Relaxed point defects in Li3BS3 (Pnma)

Each is one defect in a periodic cell, named by the atoms that it adds and removes. Nearby atoms may have rearranged, and its site needn't be the most stable one. Unless it was free, the lattice is the bulk crystal's, which may come from another functional.

One interstitial Ag atom (AgB8Li24S24, net moment 1 μB), relaxed in r2SCAN with the lattice free:
57
Lattice="-8.1307 0.0628 -6.1306 8.1667 -0.0692 -6.1794 0.0272 -10.1205 18.459" pbc="T T T"
Li -1.334 -0.012 -9.929
Li 1.362 -0.211 -8.658
Li -2.671 -0.14 -6.786
Li 5.467 -0.096 -6.775
Li 0.075 -2.572 -6.43
S -7.539 -0.887 -4.679
S -3.431 -1.016 -4.588
S 0.608 -1.006 -4.623
S 4.662 -0.997 -4.59
B 1.037 -2.579 -3.789
Li -1.406 -0.043 -3.626
Li 4.031 -2.541 -2.767
Li -4.259 -2.372 -2.762
Li 1.368 -0.135 -2.403
S 1.673 -2.57 -2.076
S -6.547 -2.522 -2.057
S 5.759 -2.677 -0.964
S -2.452 -2.454 -0.988
Li -0.011 -2.544 -0.244
Li 2.759 -5.249 0.708
B -3.09 -2.485 0.724
B 5.11 -2.67 0.76
Ag -1.411 -5.559 0.859
S 0.718 -4.189 1.44
S -7.313 -4.09 1.483
S -3.314 -4.049 1.649
S 4.87 -4.239 1.683
B 0.624 -2.563 2.434
Li -1.233 -3.954 3.117
Li 1.393 -4.988 3.675
B -0.942 -7.599 3.772
Li -6.724 -4.914 3.781
Li 5.372 -4.799 4.421
S 3.386 -6.12 4.466
S 7.446 -6.078 4.519
S -4.707 -6.018 4.591
S -0.66 -6.006 4.62
B 3.152 -7.681 5.393
Li -2.705 -5.065 5.558
Li 0.122 -7.626 6.409
Li 2.868 -5.22 6.745
S -5.693 -7.637 7.128
S 2.5 -7.646 7.098
S 6.516 -7.825 8.208
S -1.633 -7.675 8.181
Li -1.169 -5.296 8.292
Li -4.018 -7.675 8.916
Li 4.151 -7.634 8.923
B -0.999 -7.644 9.892
S -4.65 -9.196 10.735
S 3.454 -9.24 10.671
S -0.624 -9.187 10.783
S 7.555 -9.217 10.798
B 3.107 -7.68 11.555
Li 0.103 -7.825 12.628
Li 2.677 -10.142 12.874
Li -5.456 -10.053 12.969
